Relaxed structures from a DFT study of SiCl4 adsorbed on fluorinated MgO(111), with 13.1 bridging F per nm²

They can include metastable forms and reference structures, such as a clean host or a free molecule. Learned potentials proposed many of the starting structures, and made any amorphous part.

A slab (Cl4F24Mg36O24Si), relaxed in r2SCAN+rVV10 with the first 24 atoms held:
89
Lattice="10.2758 0 0 -5.1379 8.8991 0 0 0 28" pbc="T T F"
F 3.424 0.003 5
F 8.561 0.003 5
F 0.855 1.486 5
F 5.992 1.486 5
F -1.715 2.969 5
F 3.424 2.969 5
F 0.855 4.452 5
F 5.992 4.452 5
F -1.714 5.936 5
F 3.424 5.936 5
F -4.283 7.419 5
F 0.855 7.419 5
Mg -0.002 0.003 5.961
Mg 5.136 0.003 5.961
Mg 2.567 1.486 5.961
Mg 7.705 1.486 5.961
Mg -0.002 2.969 5.961
Mg 5.136 2.969 5.961
Mg -2.571 4.452 5.961
Mg 2.567 4.452 5.961
Mg -0.002 5.936 5.961
Mg 5.136 5.936 5.961
Mg -2.571 7.419 5.961
Mg 2.567 7.419 5.961
O 1.711 0.003 7.177
O 6.849 0.003 7.177
O -0.858 1.486 7.177
O 4.28 1.486 7.177
O 1.711 2.969 7.177
O 6.849 2.969 7.177
O -0.858 4.452 7.177
O 4.28 4.452 7.177
O -3.427 5.935 7.177
O 1.711 5.935 7.177
O -0.858 7.419 7.177
O 4.28 7.419 7.177
Mg 3.423 0.002 8.388
Mg 8.561 0.003 8.388
Mg 0.854 1.486 8.388
Mg 5.992 1.486 8.388
Mg -1.715 2.97 8.389
Mg 3.424 2.969 8.388
Mg 0.854 4.452 8.388
Mg 5.993 4.452 8.389
Mg -1.715 5.935 8.389
Mg 3.424 5.935 8.388
Mg -4.284 7.419 8.388
Mg 0.854 7.418 8.388
O -0.002 0.004 9.599
O 5.136 0.002 9.599
O 2.567 1.486 9.6
O 7.705 1.485 9.6
O -0.001 2.969 9.6
O 5.136 2.968 9.6
O -2.571 4.452 9.6
O 2.568 4.452 9.599
O -0.001 5.935 9.6
O 5.136 5.936 9.6
O -2.571 7.419 9.6
O 2.567 7.419 9.6
Mg 1.711 0.004 10.814
Mg 6.849 0.001 10.814
Mg -0.858 1.485 10.816
Mg 4.279 1.485 10.814
Mg 1.712 2.968 10.814
Mg 6.848 2.967 10.817
Mg -0.856 4.452 10.817
Mg 4.279 4.452 10.816
Mg -3.428 5.937 10.817
Mg 1.712 5.936 10.814
Mg -0.858 7.419 10.816
Mg 4.279 7.419 10.814
F 3.423 0.003 11.777
F 8.56 0.003 11.777
F 0.855 1.487 11.777
F 5.989 1.48 11.774
F -1.714 2.968 11.772
F 3.424 2.968 11.777
F 0.861 4.452 11.774
F 5.992 4.452 11.772
F -1.714 5.936 11.773
F 3.424 5.936 11.777
F -4.286 7.424 11.774
F 0.855 7.418 11.777
Cl 6.747 2.792 14.653
Cl -0.668 4.445 14.659
Cl 6.747 6.096 14.659
Si 7.7 4.443 15.329
Cl 7.698 4.44 17.35

A slab (Cl4F24Mg36O24Si), relaxed in r2SCAN+rVV10 with the first 24 atoms held:
89
Lattice="10.2758 0 0 -5.1379 8.8991 0 0 0 28" pbc="T T F"
F 3.424 0.003 5
F 8.561 0.003 5
F 0.855 1.486 5
F 5.992 1.486 5
F -1.715 2.969 5
F 3.424 2.969 5
F 0.855 4.452 5
F 5.992 4.452 5
F -1.714 5.936 5
F 3.424 5.936 5
F -4.283 7.419 5
F 0.855 7.419 5
Mg -0.002 0.003 5.961
Mg 5.136 0.003 5.961
Mg 2.567 1.486 5.961
Mg 7.705 1.486 5.961
Mg -0.002 2.969 5.961
Mg 5.136 2.969 5.961
Mg -2.571 4.452 5.961
Mg 2.567 4.452 5.961
Mg -0.002 5.936 5.961
Mg 5.136 5.936 5.961
Mg -2.571 7.419 5.961
Mg 2.567 7.419 5.961
O 1.711 0.003 7.177
O 6.849 0.003 7.177
O -0.858 1.486 7.177
O 4.279 1.486 7.177
O 1.711 2.969 7.177
O 6.849 2.969 7.176
O -0.858 4.452 7.177
O 4.28 4.452 7.176
O -3.427 5.936 7.176
O 1.711 5.936 7.176
O -0.858 7.419 7.176
O 4.28 7.419 7.177
Mg 3.423 0.003 8.389
Mg 8.561 0.003 8.389
Mg 0.855 1.486 8.39
Mg 5.992 1.486 8.388
Mg -1.714 2.969 8.389
Mg 3.423 2.969 8.389
Mg 0.855 4.452 8.388
Mg 5.992 4.452 8.387
Mg -1.714 5.935 8.387
Mg 3.424 5.936 8.387
Mg -4.283 7.419 8.389
Mg 0.855 7.419 8.387
O -0.001 0.003 9.602
O 5.136 0.003 9.599
O 2.567 1.486 9.601
O 7.705 1.486 9.6
O -0.001 2.968 9.601
O 5.136 2.969 9.599
O -2.571 4.452 9.599
O 2.568 4.453 9.599
O -0.002 5.936 9.599
O 5.136 5.935 9.599
O -2.57 7.418 9.6
O 2.567 7.419 9.599
Mg 1.712 0.002 10.818
Mg 6.847 0.003 10.815
Mg 4.279 1.486 10.815
Mg 9.417 1.486 10.818
Mg 1.712 2.971 10.818
Mg 6.847 2.969 10.815
Mg -0.858 4.452 10.815
Mg 4.281 4.454 10.814
Mg -3.425 5.934 10.815
Mg 1.712 5.937 10.814
Mg -0.857 7.417 10.815
Mg 4.28 7.419 10.815
F 3.426 0 11.773
F 8.558 0.002 11.774
F 0.855 1.486 11.78
F 5.99 1.486 11.778
F 3.426 2.972 11.773
F 8.558 2.97 11.774
F 0.856 4.456 11.772
F 5.993 4.452 11.776
F -1.713 5.933 11.778
F 3.425 5.937 11.777
F 0.855 7.419 11.776
F 5.994 7.415 11.773
Cl 2.802 1.507 14.698
Cl -0.055 3.166 14.698
Cl 5.075 8.761 14.7
Si 0.895 1.512 15.369
Cl 0.897 1.513 17.391
